Relaxed structures: Cmcm NaAlF4(010) on F-43m AlP(100)

3 cells of NaAlF4(010) on 4 of AlP(100), with [001] along [001]; the film is strained by +4.8% and +1.0% in the plane and −1.7% along its normal. The learned potential PET-MAD placed the film on the substrate, for up to three pairs of terminations. DFT then relaxed up to 6 Å on each side of the interface, with the rest of the substrate held and the rest of the film rigid, and the same atoms of each slab alone.

The interface (46 Al, 72 F, 18 Na and 28 P atoms), relaxed in r2SCAN+rVV10:
164
Lattice="3.8633 3.8633 0 -7.7267 7.7267 0 0 0 51.84" pbc="T T F"
Al 1.935 1.935 6.609
P -1.929 3.616 6.581
P 1.932 4.116 6.582
Al -1.928 5.798 6.609
P -5.792 7.479 6.581
P -1.931 7.98 6.582
Al 0.001 0 7.989
Al -3.862 3.863 7.989
Al 0 3.86 7.992
Al -3.864 7.724 7.992
P 0.017 1.929 9.382
P -3.846 5.792 9.382
P -0.017 5.794 9.38
P -3.88 9.657 9.38
Al 1.932 5.794 10.732
Al -1.932 9.657 10.732
Al -1.929 5.795 10.757
Al -5.792 9.659 10.757
P -1.932 3.863 12.109
P 1.932 3.863 12.109
P -5.795 7.727 12.109
P -1.932 7.727 12.109
Al 0 0 13.475
Al -3.863 3.863 13.475
Al 0 3.863 13.475
Al -3.863 7.727 13.475
P 0 1.932 14.841
P -3.863 5.795 14.841
P 0 5.795 14.841
P -3.863 9.658 14.841
Al -1.932 1.932 16.206
Al 1.932 1.932 16.206
Al -5.795 5.795 16.206
Al -1.932 5.795 16.206
P -1.932 3.863 17.572
P 1.932 3.863 17.572
P -5.795 7.727 17.572
P -1.932 7.727 17.572
Al 0.006 3.852 18.933
Al -0.002 7.722 18.922
Al -7.719 7.723 18.953
Al -3.868 7.748 18.954
P 0.04 1.932 20.321
P -3.89 5.785 20.274
P 0.015 5.788 20.275
P -3.848 9.677 20.355
Al -1.911 1.948 21.644
Al -1.949 5.782 21.596
Al 1.95 1.959 21.741
Al -5.765 5.781 21.73
P -2.151 3.878 23.013
P -1.768 7.621 23.045
P 2.061 3.944 23.114
P -5.804 7.739 23.098
Al -0.081 4.23 23.734
Al -3.778 7.478 24.064
Na -3.432 10.726 25.125
Na -3.959 3.968 25.191
F -0.148 5.032 25.52
F -4.243 6.287 25.554
Na 2.221 5.193 25.679
F -3.172 8.344 25.72
F 0.497 1.257 25.919
F 2.395 2.943 26.081
F -2.038 3.477 26.154
F -2.206 6.018 26.942
Al -1.066 4.555 27.12
Al -3.66 7.181 27.068
Al 1.462 1.979 27.166
F -5.095 8.254 27.241
F 0.22 3.336 27.425
F -0.015 5.709 28.13
F -4.511 6.038 28.21
F -2.69 8.132 28.261
F 0.464 0.999 28.355
F 2.473 2.807 28.466
F -2.039 3.889 28.501
F 2.114 5.219 29.433
F -0.486 7.749 29.523
F -2.939 10.378 29.468
Al 3.425 3.905 29.573
Al 0.862 6.53 29.559
Al -1.711 9.069 29.558
F 0.463 0.951 30.819
F 2.538 3.027 30.82
F -2.112 3.526 30.819
F -0.037 5.603 30.82
F -4.688 6.102 30.819
F -2.613 8.178 30.82
Na 0.216 3.277 31.135
Na -2.36 5.853 31.135
Na -4.936 8.428 31.135
Na 3.434 3.921 32.785
Na 0.858 6.496 32.785
Na -1.717 9.072 32.785
F -0.681 2.382 33.099
F 1.109 4.169 33.099
F -3.256 4.958 33.099
F -1.466 6.745 33.099
F -5.832 7.534 33.099
F -4.042 9.32 33.099
F 1.506 1.991 34.436
Al 0.215 3.275 34.352
F -1.07 4.566 34.436
Al -2.361 5.851 34.352
F -3.645 7.142 34.436
Al -4.936 8.426 34.352
F -0.749 2.307 35.588
F 1.179 4.238 35.589
F -3.324 4.883 35.588
F -1.396 6.814 35.589
F -5.9 7.459 35.588
F -3.972 9.389 35.589
F 3.438 3.926 36.734
F 0.862 6.501 36.734
F -1.713 9.077 36.734
Al 2.145 5.208 36.822
Al -0.431 7.784 36.822
Al -3.006 10.36 36.822
F -0.824 2.238 38.076
F 1.251 4.315 38.077
F -3.4 4.814 38.076
F -1.325 6.89 38.077
F -5.975 7.39 38.076
F -3.901 9.466 38.077
Na 1.503 1.989 38.391
Na -1.072 4.565 38.391
Na -3.648 7.14 38.391
Na 2.146 5.208 40.042
Na -0.43 7.784 40.042
Na -3.005 10.36 40.042
F 0.607 1.095 40.356
F 2.397 2.881 40.355
F -1.969 3.67 40.356
F -0.179 5.457 40.355
F -4.544 6.246 40.356
F -2.754 8.032 40.355
Al 1.502 1.988 41.61
Al -1.074 4.564 41.61
Al -3.649 7.139 41.61
F 0.213 3.275 41.7
F -2.363 5.851 41.7
F -4.938 8.426 41.7
F 0.534 1.022 42.849
F -2.042 3.598 42.849
F -4.617 6.173 42.849
F 2.466 2.954 42.852
F -0.109 5.529 42.852
F -2.685 8.105 42.852
F 2.144 5.207 44.013
F -0.432 7.782 44.013
F -3.007 10.358 44.013
Al 3.434 3.922 44.134
Al 0.859 6.497 44.134
Al -1.717 9.073 44.134
F 0.496 0.983 45.319
F 2.511 3 45.322
Na 0.216 3.281 45.27
F -2.08 3.558 45.319
F -0.064 5.575 45.322
Na -2.359 5.857 45.27
F -4.655 6.134 45.319
F -2.64 8.151 45.322
Na -4.935 8.432 45.27

The strained slab of Cmcm NaAlF4(010) alone (18 Al, 72 F and 18 Na atoms), relaxed in r2SCAN+rVV10:
108
Lattice="3.8633 3.8633 0 -7.7267 7.7267 0 0 0 33.6" pbc="T T F"
F 0.613 1.075 7.065
F 2.458 2.92 7.069
F -1.964 3.65 7.065
Na 2.18 5.219 7.118
F -0.116 5.495 7.07
F -4.539 6.226 7.065
Na -0.396 7.795 7.118
F -2.693 8.072 7.069
Na -2.971 10.371 7.118
Al 1.534 1.996 8.254
Al -1.042 4.57 8.255
Al -3.617 7.146 8.254
F 0.245 3.282 8.377
F -2.332 5.856 8.377
F -4.908 8.432 8.376
F 0.565 1.026 9.534
F 2.497 2.958 9.54
F -2.009 3.601 9.537
F -0.08 5.533 9.541
F -4.587 6.177 9.534
F -2.653 8.108 9.54
F 2.177 5.213 10.689
F -0.4 7.788 10.688
F -2.975 10.363 10.688
Al 3.465 3.925 10.779
Al 0.889 6.501 10.779
Al -1.686 9.076 10.779
F 0.496 0.956 12.033
F 2.571 3.033 12.034
F -2.079 3.532 12.033
F -0.004 5.608 12.034
F -4.655 6.107 12.033
F -2.58 8.184 12.034
Na 0.248 3.283 12.348
Na -2.327 5.858 12.348
Na -4.903 8.434 12.348
Na 3.467 3.926 13.999
Na 0.891 6.502 13.999
Na -1.685 9.077 13.999
F -0.648 2.388 14.313
F 1.142 4.175 14.312
F -3.224 4.964 14.313
F -1.434 6.75 14.312
F -5.799 7.539 14.313
F -4.009 9.326 14.312
F 1.539 1.996 15.65
Al 0.248 3.281 15.566
F -1.037 4.572 15.65
Al -2.328 5.856 15.566
F -3.612 7.147 15.65
Al -4.903 8.432 15.566
F -0.716 2.313 16.802
F 1.212 4.244 16.803
F -3.291 4.888 16.802
F -1.363 6.819 16.803
F -5.867 7.464 16.802
F -3.939 9.395 16.803
F 3.471 3.931 17.948
F 0.895 6.507 17.948
F -1.68 9.082 17.948
Al 2.178 5.214 18.036
Al -0.398 7.789 18.036
Al -2.973 10.365 18.036
F -0.791 2.244 19.289
F 1.284 4.32 19.291
F -3.367 4.819 19.289
F -1.292 6.896 19.291
F -5.942 7.395 19.289
F -3.868 9.472 19.291
Na 1.536 1.995 19.605
Na -1.039 4.57 19.605
Na -3.615 7.146 19.605
Na 2.179 5.214 21.255
Na -0.397 7.789 21.255
Na -2.972 10.365 21.255
F 0.64 1.1 21.57
F 2.43 2.887 21.569
F -1.936 3.676 21.57
F -0.146 5.462 21.569
F -4.511 6.251 21.57
F -2.721 8.038 21.569
Al 1.535 1.994 22.823
Al -1.041 4.569 22.823
Al -3.616 7.145 22.823
F 0.246 3.281 22.913
F -2.33 5.856 22.913
F -4.905 8.432 22.913
F 0.567 1.028 24.063
F 2.499 2.959 24.066
F -2.009 3.603 24.063
F -0.077 5.535 24.066
F -4.584 6.179 24.063
F -2.652 8.11 24.066
F 2.177 5.212 25.227
F -0.399 7.788 25.227
F -2.974 10.364 25.227
Al 3.467 3.927 25.348
Al 0.892 6.503 25.348
Al -1.684 9.078 25.348
F 0.529 0.988 26.533
F 2.544 3.005 26.535
Na 0.249 3.287 26.484
F -2.047 3.564 26.533
F -0.031 5.581 26.535
Na -2.326 5.862 26.484
F -4.623 6.139 26.533
F -2.607 8.156 26.535
Na -4.902 8.438 26.484

The interface (46 Al, 72 F, 18 Na and 28 P atoms), relaxed in r2SCAN+rVV10:
164
Lattice="3.8633 3.8633 0 -7.7267 7.7267 0 0 0 56" pbc="T T F"
P -1.929 3.85 7.01
P -5.793 7.714 7.01
Al -3.37 3.862 8.701
Al -0.495 3.865 8.706
Al -7.234 7.725 8.701
Al -4.359 7.729 8.706
P 0.002 1.931 9.974
P -3.861 5.794 9.974
P -0.004 5.797 9.976
P -3.867 9.661 9.976
Al 1.932 1.963 11.357
Al -1.931 5.826 11.357
Al 1.933 5.763 11.352
Al -1.93 9.626 11.352
P -1.931 3.861 12.693
P 1.931 3.864 12.732
P -5.794 7.724 12.693
P -1.932 7.727 12.732
Al 0 0 14.074
Al -3.863 3.863 14.074
Al 0 3.863 14.074
Al -3.863 7.727 14.074
P 0 1.932 15.44
P -3.863 5.795 15.44
P 0 5.795 15.44
P -3.863 9.658 15.44
Al -1.932 1.932 16.805
Al 1.932 1.932 16.805
Al -5.795 5.795 16.805
Al -1.932 5.795 16.805
P -1.932 3.863 18.171
P 1.932 3.863 18.171
P -5.795 7.727 18.171
P -1.932 7.727 18.171
Al 0 0 19.537
Al -3.863 3.863 19.537
Al 0 3.863 19.537
Al -3.863 7.727 19.537
P -0.005 1.935 20.914
P -3.865 5.792 20.915
P -0.002 5.795 20.899
P -3.863 9.659 20.896
Al -1.915 5.788 22.274
Al 1.909 5.804 22.276
Al -5.779 9.661 22.266
Al -1.952 9.656 22.275
P -1.933 3.865 23.682
P 1.932 3.869 23.651
P -5.798 7.732 23.651
P -1.936 7.716 23.658
Al -0.001 0.477 24.939
Al 0.016 3.37 24.943
Al -3.881 4.353 24.948
Al -3.872 7.267 24.948
P 0.102 1.922 26.604
P -4.018 5.813 26.593
F 1.074 2.566 29.528
Na -1.233 2.813 29.477
F 2.934 4.377 29.497
F -1.47 5.111 29.502
F 0.343 6.973 29.479
F -4.073 7.737 29.49
Na -6.357 8 29.498
F -2.234 9.574 29.509
Na -3.776 5.42 29.629
Al 2.01 3.486 30.703
Al -0.565 6.057 30.679
Al -3.148 8.639 30.686
F 0.741 4.793 30.82
F -1.864 7.34 30.784
F -4.439 9.917 30.837
F 1.043 2.537 31.988
F 2.986 4.458 31.969
F -1.532 5.103 31.971
F 0.393 7.05 31.956
F -4.106 7.653 31.963
F -2.172 9.585 31.977
F -1.219 2.84 33.121
F -3.785 5.42 33.129
F -6.36 7.995 33.118
Al 0.077 1.557 33.212
Al -2.499 4.132 33.211
Al -5.075 6.705 33.212
F 0.971 2.449 34.466
F 3.046 4.525 34.468
F -1.605 5.024 34.466
F 0.47 7.101 34.468
F -4.18 7.6 34.466
F -2.105 9.676 34.468
Na 0.723 4.775 34.782
Na -1.853 7.351 34.782
Na -4.428 9.926 34.782
Na 0.078 1.555 36.432
Na -2.498 4.131 36.432
Na -5.074 6.707 36.432
F -0.174 3.881 36.747
F 1.616 5.667 36.746
F -2.749 6.456 36.747
F -0.959 8.243 36.746
F -5.325 9.032 36.747
F -3.535 10.818 36.746
Al 0.722 4.773 37.999
Al -1.854 7.349 37.999
Al -4.429 9.924 37.999
F 2.013 3.489 38.083
F -0.563 6.064 38.083
F -3.138 8.64 38.083
F -0.241 3.806 39.235
F 1.687 5.737 39.236
F -2.817 6.381 39.235
F -0.889 8.312 39.236
F -5.392 8.957 39.235
F -3.464 10.888 39.236
F 0.082 1.561 40.381
F -2.494 4.136 40.381
F -5.069 6.712 40.381
Al -1.211 2.843 40.469
Al -3.787 5.419 40.469
Al -6.362 7.994 40.469
F -0.317 3.737 41.723
F 1.758 5.813 41.724
F -2.893 6.312 41.723
F -0.818 8.389 41.724
F -5.468 8.888 41.723
F -3.393 10.964 41.724
Na 2.011 3.487 42.038
Na -0.565 6.063 42.038
Na -3.14 8.639 42.038
Na -1.21 2.843 43.689
Na -3.786 5.419 43.689
Na -6.361 7.994 43.689
F 1.114 2.593 44.003
F 2.904 4.38 44.002
F -1.461 5.169 44.003
F 0.329 6.955 44.002
F -4.037 7.744 44.003
F -2.247 9.531 44.002
Al 2.009 3.487 45.257
F 0.72 4.773 45.347
Al -0.566 6.062 45.257
F -1.856 7.349 45.347
Al -3.142 8.638 45.257
F -4.431 9.925 45.347
F 1.041 2.52 46.497
F 2.974 4.452 46.499
F -1.534 5.096 46.497
F 0.398 7.027 46.499
F -4.11 7.672 46.497
F -2.178 9.603 46.499
F -1.212 2.842 47.66
F -3.788 5.417 47.66
F -6.363 7.993 47.66
Al 0.078 1.556 47.781
Al -2.498 4.132 47.781
Al -5.073 6.707 47.781
Na 0.724 4.779 48.917
Na -1.852 7.355 48.917
Na -4.428 9.931 48.917
F 1.003 2.481 48.966
F 3.019 4.498 48.969
F -1.573 5.056 48.966
F 0.443 7.074 48.969
F -4.148 7.632 48.966
F -2.132 9.649 48.969
